Relaxed structures from a DFT study of CH2CC adsorbed on Ru(0001) precovered with 3.9 O per nm²

They can include metastable forms and reference structures, such as a clean host or a free molecule. Learned potentials proposed many of the starting structures, and made any amorphous part.

A slab (C3H2O4Ru64), relaxed in rev-vdW-DF2 with the first 32 atoms held:
73
Lattice="10.8425 0 0 -5.4212 9.3898 0 0 0 25" pbc="T T F"
Ru 0 1.565 6
Ru 2.711 1.565 6
Ru 5.421 1.565 6
Ru 8.132 1.565 6
Ru -1.355 3.912 6
Ru 1.355 3.912 6
Ru 4.066 3.912 6
Ru 6.777 3.912 6
Ru -2.711 6.26 6
Ru 0 6.26 6
Ru 2.711 6.26 6
Ru 5.421 6.26 6
Ru -4.066 8.607 6
Ru -1.355 8.607 6
Ru 1.355 8.607 6
Ru 4.066 8.607 6
Ru 1.355 0.783 8.138
Ru 4.066 0.783 8.138
Ru 6.777 0.783 8.138
Ru 9.487 0.783 8.138
Ru 0 3.13 8.138
Ru 2.711 3.13 8.138
Ru 5.421 3.13 8.138
Ru 8.132 3.13 8.138
Ru -1.355 5.477 8.138
Ru 1.355 5.477 8.138
Ru 4.066 5.477 8.138
Ru 6.777 5.477 8.138
Ru -2.711 7.825 8.138
Ru 0 7.825 8.138
Ru 2.711 7.825 8.138
Ru 5.421 7.825 8.138
Ru -4.067 8.6 10.239
Ru 1.366 8.6 10.241
Ru -0.014 1.585 10.261
Ru 2.699 1.581 10.277
Ru 5.428 1.565 10.3
Ru 8.111 1.57 10.297
Ru -1.342 3.903 10.253
Ru 1.355 3.892 10.256
Ru 4.073 3.904 10.254
Ru 6.777 3.886 10.297
Ru -2.707 6.253 10.267
Ru -0.013 6.269 10.294
Ru 2.731 6.277 10.305
Ru 5.413 6.275 10.284
Ru -1.348 8.589 10.27
Ru 4.069 8.588 10.291
Ru 1.345 0.814 12.343
Ru 9.513 0.796 12.306
Ru 6.779 5.483 12.303
Ru 4.016 0.771 12.377
Ru 6.775 0.86 12.402
Ru 0.038 3.082 12.434
Ru 2.69 3.126 12.416
Ru 5.506 3.078 12.397
Ru 8.052 3.083 12.393
Ru 1.352 5.5 12.372
Ru -1.38 5.566 12.378
Ru 4.097 5.571 12.394
Ru -2.633 7.771 12.362
Ru -0.036 7.766 12.379
Ru 2.802 7.767 12.404
Ru 5.39 7.82 12.449
O -1.439 3.945 13.549
O 1.374 8.595 13.535
O 4.171 3.951 13.559
O 1.363 3.994 13.66
C -4.066 8.542 13.724
C -3.018 9.348 14.017
C 3.565 0.588 14.543
H 3.432 1.588 14.971
H -1.14 9.346 15.082

A slab (C3H2O4Ru64), relaxed in rev-vdW-DF2 with the first 32 atoms held:
73
Lattice="10.8425 0 0 -5.4212 9.3898 0 0 0 25" pbc="T T F"
Ru 0 1.565 6
Ru 2.711 1.565 6
Ru 5.421 1.565 6
Ru 8.132 1.565 6
Ru -1.355 3.912 6
Ru 1.355 3.912 6
Ru 4.066 3.912 6
Ru 6.777 3.912 6
Ru -2.711 6.26 6
Ru 0 6.26 6
Ru 2.711 6.26 6
Ru 5.421 6.26 6
Ru -4.066 8.607 6
Ru -1.355 8.607 6
Ru 1.355 8.607 6
Ru 4.066 8.607 6
Ru 1.355 0.783 8.138
Ru 4.066 0.783 8.138
Ru 6.777 0.783 8.138
Ru 9.487 0.783 8.138
Ru 0 3.13 8.138
Ru 2.711 3.13 8.138
Ru 5.421 3.13 8.138
Ru 8.132 3.13 8.138
Ru -1.355 5.477 8.138
Ru 1.355 5.477 8.138
Ru 4.066 5.477 8.138
Ru 6.777 5.477 8.138
Ru -2.711 7.825 8.138
Ru 0 7.825 8.138
Ru 2.711 7.825 8.138
Ru 5.421 7.825 8.138
Ru 4.074 3.91 10.24
Ru -4.069 8.603 10.244
Ru -0.004 1.577 10.27
Ru 2.695 1.575 10.274
Ru 5.433 1.561 10.306
Ru 8.111 1.572 10.267
Ru -1.36 3.912 10.253
Ru 1.368 3.896 10.283
Ru 6.782 3.885 10.304
Ru -2.694 6.247 10.26
Ru -0.021 6.268 10.284
Ru 2.743 6.262 10.291
Ru 5.405 6.269 10.289
Ru -1.354 8.585 10.266
Ru 1.355 8.613 10.253
Ru 4.073 8.592 10.296
Ru 1.36 5.48 12.297
Ru 6.796 5.468 12.303
Ru 4.041 0.748 12.377
Ru 6.752 0.822 12.449
Ru 9.513 0.773 12.372
Ru 1.332 0.87 12.364
Ru 0.109 3.11 12.379
Ru 2.656 3.125 12.381
Ru 5.465 3.101 12.39
Ru 8.078 3.137 12.449
Ru -1.351 5.572 12.381
Ru 4.079 5.574 12.405
Ru 2.795 7.747 12.398
Ru -2.635 7.758 12.361
Ru -0.035 7.774 12.371
Ru 5.398 7.825 12.441
O 4.07 3.932 13.549
O -1.26 3.979 13.547
O 1.358 8.499 13.567
O 8.212 1.526 13.657
C -4.077 8.58 13.712
C -2.95 9.278 13.993
C 3.619 0.522 14.538
H 3.473 1.5 15.01
H -1.064 9.273 15.038

A slab (C3H2O4Ru64), relaxed in rev-vdW-DF2 with the first 32 atoms held:
73
Lattice="10.8425 0 0 -5.4212 9.3898 0 0 0 25" pbc="T T F"
Ru 0 1.565 6
Ru 2.711 1.565 6
Ru 5.421 1.565 6
Ru 8.132 1.565 6
Ru -1.355 3.912 6
Ru 1.355 3.912 6
Ru 4.066 3.912 6
Ru 6.777 3.912 6
Ru -2.711 6.26 6
Ru 0 6.26 6
Ru 2.711 6.26 6
Ru 5.421 6.26 6
Ru -4.066 8.607 6
Ru -1.355 8.607 6
Ru 1.355 8.607 6
Ru 4.066 8.607 6
Ru 1.355 0.783 8.138
Ru 4.066 0.783 8.138
Ru 6.777 0.783 8.138
Ru 9.487 0.783 8.138
Ru 0 3.13 8.138
Ru 2.711 3.13 8.138
Ru 5.421 3.13 8.138
Ru 8.132 3.13 8.138
Ru -1.355 5.477 8.138
Ru 1.355 5.477 8.138
Ru 4.066 5.477 8.138
Ru 6.777 5.477 8.138
Ru -2.711 7.825 8.138
Ru 0 7.825 8.138
Ru 2.711 7.825 8.138
Ru 5.421 7.825 8.138
Ru 0.008 1.562 10.241
Ru 5.429 1.569 10.246
Ru -2.705 6.256 10.244
Ru 2.726 6.255 10.245
Ru 2.713 1.539 10.29
Ru 8.138 1.539 10.287
Ru -1.331 3.92 10.294
Ru 1.333 3.926 10.287
Ru 4.1 3.926 10.266
Ru 6.754 3.93 10.284
Ru -0.007 6.236 10.29
Ru 5.425 6.233 10.282
Ru -4.046 8.617 10.294
Ru -1.378 8.612 10.288
Ru 1.379 8.615 10.287
Ru 4.046 8.623 10.287
Ru 8.113 3.126 12.305
Ru -0.002 7.824 12.301
Ru 5.407 7.81 12.303
Ru 1.429 0.73 12.399
Ru 3.993 0.711 12.391
Ru 6.852 0.732 12.391
Ru 9.407 0.737 12.396
Ru 2.684 3.116 12.351
Ru -0.009 3.21 12.396
Ru -1.283 5.419 12.395
Ru 1.258 5.45 12.391
Ru 6.732 5.455 12.379
Ru -2.726 7.907 12.393
Ru 2.705 7.906 12.391
Ru 5.455 3.159 12.468
Ru 4.116 5.488 12.47
O -0.002 1.557 13.54
O -2.697 6.26 13.54
O 5.436 1.432 13.577
O 2.608 6.328 13.579
C 4.083 3.917 13.713
C 3.085 3.344 14.453
C 2.549 3.036 15.633
H 1.607 2.491 15.706
H 3.049 3.326 16.561

A slab (C3H2O4Ru64), relaxed in rev-vdW-DF2 with the first 32 atoms held:
73
Lattice="10.8425 0 0 -5.4212 9.3898 0 0 0 25" pbc="T T F"
Ru 0 1.565 6
Ru 2.711 1.565 6
Ru 5.421 1.565 6
Ru 8.132 1.565 6
Ru -1.355 3.912 6
Ru 1.355 3.912 6
Ru 4.066 3.912 6
Ru 6.777 3.912 6
Ru -2.711 6.26 6
Ru 0 6.26 6
Ru 2.711 6.26 6
Ru 5.421 6.26 6
Ru -4.066 8.607 6
Ru -1.355 8.607 6
Ru 1.355 8.607 6
Ru 4.066 8.607 6
Ru 1.355 0.783 8.138
Ru 4.066 0.783 8.138
Ru 6.777 0.783 8.138
Ru 9.487 0.783 8.138
Ru 0 3.13 8.138
Ru 2.711 3.13 8.138
Ru 5.421 3.13 8.138
Ru 8.132 3.13 8.138
Ru -1.355 5.477 8.138
Ru 1.355 5.477 8.138
Ru 4.066 5.477 8.138
Ru 6.777 5.477 8.138
Ru -2.711 7.825 8.138
Ru 0 7.825 8.138
Ru 2.711 7.825 8.138
Ru 5.421 7.825 8.138
Ru -0.014 1.579 10.246
Ru 1.365 3.9 10.243
Ru -4.064 8.598 10.234
Ru 1.366 8.606 10.237
Ru 2.699 1.58 10.284
Ru 5.424 1.572 10.315
Ru 8.119 1.57 10.291
Ru -1.348 3.895 10.292
Ru 4.074 3.896 10.262
Ru 6.776 3.899 10.256
Ru -2.725 6.256 10.262
Ru 0.013 6.27 10.272
Ru 2.713 6.278 10.306
Ru 5.432 6.267 10.3
Ru -1.35 8.593 10.275
Ru 4.072 8.586 10.295
Ru 1.345 0.808 12.336
Ru 9.507 0.839 12.316
Ru -1.347 5.543 12.3
Ru 4.018 0.777 12.393
Ru 6.77 0.812 12.384
Ru -0.061 3.082 12.384
Ru 2.725 3.123 12.411
Ru 5.422 3.086 12.436
Ru 8.213 3.071 12.395
Ru 1.321 5.499 12.366
Ru 6.816 5.497 12.369
Ru 4.069 5.566 12.404
Ru -2.643 7.762 12.364
Ru -0.031 7.77 12.371
Ru 2.8 7.768 12.409
Ru 5.404 7.798 12.445
O 1.374 8.578 13.546
O 1.269 3.925 13.584
O 6.892 3.913 13.588
O 4.078 4.005 13.627
C -4.063 8.551 13.712
C -3.013 9.359 14.011
C 3.56 0.593 14.558
H 3.427 1.593 14.985
H -1.147 9.349 15.096
